Relaxed structures: LiAgGa2Se4

In LiAgGa2Se4, every Ga atom was replaced by Al, Sc or In. Each began in the structure of LiAgGa2Se4, and the atoms and the lattice relaxed within its symmetry.

LiAgGa2Se4 (I-4), relaxed in HSE06:
{"group": "I-4", "cell": {"a": 5.956, "c": 10.95}, "sites": [["Ag", "2d", 0, 0.5, 0.75], ["Ga", "2b", 0, 0, 0.5], ["Ga", "2c", 0, 0.5, 0.25], ["Li", "2a", 0, 0, 0], ["Se", "8g", 0.2232, 0.2571, 0.379]]}

LiAgGa2Se4 (I-4), relaxed in PBEsol:
{"group": "I-4", "cell": {"a": 5.882, "c": 10.923}, "sites": [["Ag", "2d", 0, 0.5, 0.75], ["Ga", "2b", 0, 0, 0.5], ["Ga", "2c", 0, 0.5, 0.25], ["Li", "2a", 0, 0, 0], ["Se", "8g", 0.2289, 0.2556, 0.3783]]}

LiAgGa2Se4 (I-4), relaxed in r2SCAN+D3(BJ):
{"group": "I-4", "cell": {"a": 5.91, "c": 10.829}, "sites": [["Ag", "2d", 0, 0.5, 0.75], ["Ga", "2b", 0, 0, 0.5], ["Ga", "2c", 0, 0.5, 0.25], ["Li", "2a", 0, 0, 0], ["Se", "8g", 0.2254, 0.2576, 0.3793]]}

LiAgGa2Se4 (I-4), relaxed in HISS:
{"group": "I-4", "cell": {"a": 5.936, "c": 10.852}, "sites": [["Ag", "2d", 0, 0.5, 0.75], ["Ga", "2b", 0, 0, 0.5], ["Ga", "2c", 0, 0.5, 0.25], ["Li", "2a", 0, 0, 0], ["Se", "8g", 0.221, 0.2571, 0.3791]]}

LiAgAl2Se4 (I-4), relaxed in r2SCAN+D3(BJ):
{"group": "I-4", "cell": {"a": 5.9, "c": 10.774}, "sites": [["Ag", "2d", 0, 0.5, 0.75], ["Al", "2b", 0, 0, 0.5], ["Al", "2c", 0, 0.5, 0.25], ["Li", "2a", 0, 0, 0], ["Se", "8g", 0.221, 0.258, 0.3795]]}

LiAgAl2Se4 (I-4), relaxed in HISS:
{"group": "I-4", "cell": {"a": 5.928, "c": 10.813}, "sites": [["Ag", "2d", 0, 0.5, 0.75], ["Al", "2b", 0, 0, 0.5], ["Al", "2c", 0, 0.5, 0.25], ["Li", "2a", 0, 0, 0], ["Se", "8g", 0.2174, 0.2573, 0.3793]]}

LiAgSc2Se4 (I-4), relaxed in r2SCAN:
{"group": "I-4", "cell": {"a": 6.013, "c": 11.944}, "sites": [["Ag", "2d", 0, 0.5, 0.75], ["Li", "2a", 0, 0, 0], ["Sc", "2b", 0, 0, 0.5], ["Sc", "2c", 0, 0.5, 0.25], ["Se", "8g", 0.2412, 0.2568, 0.3784]]}

LiAgSc2Se4 (I-4), relaxed in r2SCAN+D3(BJ):
{"group": "I-4", "cell": {"a": 5.962, "c": 11.891}, "sites": [["Ag", "2d", 0, 0.5, 0.75], ["Li", "2a", 0, 0, 0], ["Sc", "2b", 0, 0, 0.5], ["Sc", "2c", 0, 0.5, 0.25], ["Se", "8g", 0.242, 0.7436, 0.1211]]}

LiAgSc2Se4 (I-4), relaxed in HISS:
{"group": "I-4", "cell": {"a": 6.017, "c": 11.948}, "sites": [["Ag", "2d", 0, 0.5, 0.75], ["Li", "2a", 0, 0, 0], ["Sc", "2b", 0, 0, 0.5], ["Sc", "2c", 0, 0.5, 0.25], ["Se", "8g", 0.2396, 0.2578, 0.3788]]}

LiAgIn2Se4 (I-4), relaxed in HSE06:
{"group": "I-4", "cell": {"a": 6.09, "c": 11.784}, "sites": [["Ag", "2d", 0, 0.5, 0.75], ["In", "2b", 0, 0, 0.5], ["In", "2c", 0, 0.5, 0.25], ["Li", "2a", 0, 0, 0], ["Se", "8g", 0.2426, 0.7471, 0.1212]]}

LiAgIn2Se4 (I-4), relaxed in r2SCAN+D3(BJ):
{"group": "I-4", "cell": {"a": 6.035, "c": 11.713}, "sites": [["Ag", "2d", 0, 0.5, 0.75], ["In", "2b", 0, 0, 0.5], ["In", "2c", 0, 0.5, 0.25], ["Li", "2a", 0, 0, 0], ["Se", "8g", 0.2419, 0.7511, 0.121]]}

LiAgIn2Se4 (I-4), relaxed in HISS:
{"group": "I-4", "cell": {"a": 6.067, "c": 11.697}, "sites": [["Ag", "2d", 0, 0.5, 0.75], ["In", "2b", 0, 0, 0.5], ["In", "2c", 0, 0.5, 0.25], ["Li", "2a", 0, 0, 0], ["Se", "8g", 0.2424, 0.745, 0.1211]]}

LiAgAl2Se4 (I-4), held on the lattice of LiAgGa2Se4, relaxed in HSE06:
{"group": "I-4", "cell": {"a": 5.956, "c": 10.95}, "sites": [["Ag", "2d", 0, 0.5, 0.75], ["Al", "2b", 0, 0, 0.5], ["Al", "2c", 0, 0.5, 0.25], ["Li", "2a", 0, 0, 0], ["Se", "8g", 0.2177, 0.2569, 0.3789]]}

LiAgAl2Se4 (I-4), held on the lattice of LiAgGa2Se4, relaxed in PBEsol:
{"group": "I-4", "cell": {"a": 5.882, "c": 10.923}, "sites": [["Ag", "2d", 0, 0.5, 0.75], ["Al", "2b", 0, 0, 0.5], ["Al", "2c", 0, 0.5, 0.25], ["Li", "2a", 0, 0, 0], ["Se", "8g", 0.2244, 0.2558, 0.3784]]}

LiAgAl2Se4 (I-4), held on the lattice of LiAgGa2Se4, relaxed in r2SCAN:
{"group": "I-4", "cell": {"a": 5.95, "c": 10.902}, "sites": [["Ag", "2d", 0, 0.5, 0.75], ["Al", "2b", 0, 0, 0.5], ["Al", "2c", 0, 0.5, 0.25], ["Li", "2a", 0, 0, 0], ["Se", "8g", 0.2185, 0.2567, 0.3788]]}

LiAgAl2Se4 (I-4), held on the lattice of LiAgGa2Se4, relaxed in r2SCAN+D3(BJ):
{"group": "I-4", "cell": {"a": 5.91, "c": 10.829}, "sites": [["Ag", "2d", 0, 0.5, 0.75], ["Al", "2b", 0, 0, 0.5], ["Al", "2c", 0, 0.5, 0.25], ["Li", "2a", 0, 0, 0], ["Se", "8g", 0.2203, 0.2576, 0.3793]]}

LiAgAl2Se4 (I-4), held on the lattice of LiAgGa2Se4, relaxed in HISS:
{"group": "I-4", "cell": {"a": 5.936, "c": 10.852}, "sites": [["Ag", "2d", 0, 0.5, 0.75], ["Al", "2b", 0, 0, 0.5], ["Al", "2c", 0, 0.5, 0.25], ["Li", "2a", 0, 0, 0], ["Se", "8g", 0.2168, 0.2571, 0.3791]]}
